Relaxed structures: Cmcm HfTe5(010) on R-3m Pt3Te4(0001)

2 cells of HfTe5(010) on 8 of Pt3Te4(0001), with [100] along [1-210]; the film is strained by +1.0% and +0.1% in the plane and −0.2% along its normal. The learned potential PET-MAD placed the film on the substrate, for up to three pairs of terminations. DFT then relaxed up to 6 Å on each side of the interface, with the rest of the substrate held and the rest of the film rigid, and the same atoms of each slab alone.

The interface (8 Hf, 24 Pt and 72 Te atoms), relaxed in r2SCAN+rVV10:
104
Lattice="7.9939 0 0 0 13.8459 0 0 0 38.4" pbc="T T F"
Te 3.986 2.303 6.754
Te 7.983 2.303 6.754
Te 1.987 5.765 6.754
Te 5.984 5.765 6.754
Te 3.986 9.226 6.754
Te 7.983 9.226 6.754
Te 1.987 12.688 6.754
Te 5.984 12.688 6.754
Pt 1.987 1.148 8.158
Pt 5.984 1.148 8.158
Pt 3.986 4.609 8.158
Pt 7.982 4.609 8.158
Pt 1.987 8.071 8.158
Pt 5.984 8.071 8.158
Pt 3.986 11.532 8.158
Pt 7.982 11.532 8.158
Te 1.987 3.458 9.544
Te 5.984 3.458 9.544
Te 3.986 6.92 9.544
Te 7.983 6.92 9.544
Te 1.987 10.381 9.544
Te 5.984 10.381 9.544
Te 3.986 13.843 9.544
Te 7.983 13.843 9.544
Te 3.991 2.257 12.208
Te 7.988 2.257 12.208
Te 1.992 5.723 12.18
Te 5.989 5.723 12.18
Te 3.991 9.197 12.162
Te 7.988 9.197 12.162
Te 1.993 12.652 12.181
Te 5.99 12.652 12.181
Pt 1.993 1.107 13.427
Pt 5.99 1.107 13.427
Pt 3.991 4.574 13.415
Pt 7.988 4.574 13.415
Pt 1.993 8.048 13.382
Pt 5.99 8.048 13.382
Pt 3.991 11.501 13.4
Pt 7.988 11.501 13.4
Pt 3.991 6.904 14.839
Pt 7.988 6.904 14.839
Pt 1.993 10.359 14.848
Pt 5.99 10.359 14.847
Pt 1.993 3.422 14.882
Pt 5.99 3.422 14.882
Pt 3.991 13.798 14.875
Pt 7.988 13.798 14.875
Te 1.993 5.744 16.034
Te 5.99 5.744 16.034
Te 3.991 2.249 16.092
Te 7.988 2.249 16.092
Te 3.991 9.21 16.051
Te 7.988 9.21 16.051
Te 1.993 12.646 16.093
Te 5.99 12.646 16.093
Te 3.994 4.463 19.205
Te 7.991 4.463 19.205
Te 3.994 7.21 19.279
Te 7.991 7.21 19.279
Te 1.996 12.718 20.491
Te 5.993 12.718 20.491
Hf 1.996 5.811 20.919
Hf 5.992 5.811 20.919
Te 3.993 1.437 21.17
Te 7.99 1.437 21.17
Te 3.994 10.168 21.213
Te 7.991 10.168 21.213
Te 1.995 3.218 22.363
Te 5.992 3.218 22.362
Te 1.996 8.384 22.412
Te 5.993 8.384 22.412
Hf 3.994 12.738 22.705
Hf 7.991 12.738 22.705
Te 3.994 5.791 23.099
Te 7.991 5.791 23.099
Te 1.991 0.272 24.382
Te 5.988 0.272 24.382
Te 2 11.37 24.392
Te 5.997 11.37 24.392
Te 1.994 4.447 26.526
Te 5.992 4.447 26.526
Te 1.998 7.194 26.529
Te 5.995 7.194 26.529
Te 3.991 12.757 27.845
Te 7.988 12.757 27.845
Hf 0 5.819 28.215
Hf 3.997 5.819 28.215
Te 1.99 1.467 28.506
Te 5.987 1.467 28.506
Te 1.994 10.168 28.507
Te 5.991 10.168 28.507
Te 3.989 3.228 29.701
Te 7.986 3.228 29.701
Te 3.986 8.406 29.702
Te 7.983 8.406 29.702
Hf 1.991 12.743 30.028
Hf 5.988 12.743 30.028
Te 1.996 5.833 30.41
Te 5.993 5.833 30.41
Te 3.987 0.267 31.72
Te 7.984 0.267 31.72
Te 3.993 11.361 31.716
Te 7.99 11.361 31.716

The strained slab of Cmcm HfTe5(010) alone (8 Hf and 40 Te atoms), relaxed in r2SCAN+rVV10:
48
Lattice="7.9939 0 0 0 13.8459 0 0 0 25.6" pbc="T T F"
Te 3.99 4.443 6.506
Te 7.987 4.443 6.506
Te 3.99 7.193 6.507
Te 7.987 7.193 6.507
Te 1.996 12.737 7.857
Te 5.994 12.737 7.857
Hf 1.992 5.818 8.179
Hf 5.989 5.818 8.179
Te 3.992 1.456 8.54
Te 7.989 1.456 8.54
Te 3.993 10.18 8.546
Te 7.99 10.18 8.546
Te 1.993 3.258 9.704
Te 5.99 3.258 9.704
Te 1.993 8.378 9.706
Te 5.99 8.378 9.706
Hf 3.996 12.742 10.056
Hf 7.993 12.742 10.056
Te 3.991 5.813 10.378
Te 7.988 5.813 10.378
Te 1.994 0.273 11.724
Te 5.991 0.273 11.724
Te 2.003 11.371 11.734
Te 6 11.371 11.734
Te 1.997 4.447 13.868
Te 5.994 4.447 13.868
Te 2.001 7.194 13.871
Te 5.998 7.194 13.871
Te 3.994 12.757 15.187
Te 7.991 12.757 15.187
Hf 0.003 5.819 15.557
Hf 4 5.819 15.557
Te 1.993 1.468 15.848
Te 5.99 1.468 15.848
Te 1.996 10.169 15.849
Te 5.994 10.169 15.849
Te 3.992 3.229 17.043
Te 7.989 3.229 17.043
Te 3.989 8.406 17.044
Te 7.986 8.406 17.044
Hf 1.994 12.743 17.37
Hf 5.991 12.743 17.37
Te 1.999 5.833 17.752
Te 5.996 5.833 17.752
Te 3.99 0.267 19.062
Te 7.987 0.267 19.062
Te 3.996 11.361 19.058
Te 7.993 11.361 19.058

The interface (8 Hf, 24 Pt and 72 Te atoms), relaxed in r2SCAN+rVV10:
104
Lattice="7.9939 0 0 0 13.8459 0 0 0 38.4" pbc="T T F"
Te 0.002 2.305 6.761
Te 3.999 2.305 6.761
Te 2 5.767 6.761
Te 5.997 5.767 6.761
Te 0.002 9.228 6.761
Te 3.999 9.228 6.761
Te 2 12.69 6.761
Te 5.997 12.69 6.761
Pt 2.001 1.151 7.965
Pt 5.997 1.151 7.965
Pt 0.002 4.613 7.965
Pt 3.999 4.613 7.965
Pt 2.001 8.074 7.965
Pt 5.997 8.074 7.965
Pt 0.002 11.536 7.965
Pt 3.999 11.536 7.965
Pt 0.004 -0.001 9.437
Pt 4.001 -0.001 9.437
Pt 2.002 3.46 9.437
Pt 5.999 3.46 9.437
Pt 0.004 6.922 9.437
Pt 4.001 6.922 9.437
Pt 2.002 10.383 9.437
Pt 5.999 10.383 9.437
Te 0.005 2.308 10.666
Te 4.002 2.308 10.666
Te 2.003 5.77 10.666
Te 6 5.77 10.666
Te 0.005 9.231 10.666
Te 4.002 9.231 10.666
Te 2.003 12.693 10.666
Te 6 12.693 10.666
Te 2.002 1.125 13.263
Te 5.999 1.124 13.263
Te 0.004 4.579 13.301
Te 4 4.579 13.301
Te 2.002 8.032 13.315
Te 5.999 8.032 13.315
Te 0.004 11.509 13.268
Te 4.001 11.509 13.269
Pt 0.004 13.821 14.636
Pt 4.001 13.821 14.636
Pt 2.002 3.42 14.662
Pt 5.999 3.42 14.662
Pt 0.004 6.883 14.698
Pt 4.001 6.883 14.698
Pt 2.003 10.359 14.654
Pt 6 10.359 14.654
Te 0.005 9.219 16.042
Te 4.002 9.219 16.041
Te 2.002 12.683 16.027
Te 5.999 12.683 16.027
Te 0.004 2.263 16.053
Te 4.001 2.263 16.054
Te 2.002 5.702 16.078
Te 5.999 5.702 16.078
Te 2.007 7.879 19.212
Te 6.004 7.879 19.212
Te 2.007 10.626 19.25
Te 6.004 10.626 19.25
Te 0.011 2.317 20.491
Te 4.008 2.317 20.491
Hf 0.009 9.242 20.912
Hf 4.005 9.242 20.912
Te 2.007 4.872 21.177
Te 6.004 4.872 21.177
Te 2.009 13.602 21.197
Te 6.006 13.602 21.197
Te 0.009 6.658 22.37
Te 4.006 6.658 22.37
Te 0.009 11.817 22.394
Te 4.006 11.817 22.394
Hf 2.009 2.321 22.702
Hf 6.006 2.321 22.702
Te 2.007 9.238 23.093
Te 6.004 9.238 23.093
Te 0.015 0.952 24.389
Te 4.012 0.952 24.389
Te 0.006 3.7 24.379
Te 4.003 3.7 24.379
Te 0.01 7.874 26.523
Te 4.006 7.874 26.523
Te 0.013 10.622 26.526
Te 4.01 10.622 26.526
Te 2.006 2.338 27.842
Te 6.003 2.338 27.842
Hf 2.012 9.246 28.213
Hf 6.009 9.246 28.213
Te 0.005 4.895 28.503
Te 4.002 4.895 28.503
Te 0.009 13.596 28.504
Te 4.006 13.596 28.504
Te 2.004 6.656 29.698
Te 6.001 6.656 29.698
Te 2.001 11.833 29.699
Te 5.998 11.833 29.699
Hf 0.006 2.324 30.025
Hf 4.003 2.324 30.025
Te 0.011 9.261 30.407
Te 4.008 9.261 30.407
Te 2.008 0.942 31.713
Te 6.005 0.942 31.713
Te 2.002 3.694 31.717
Te 5.999 3.694 31.717
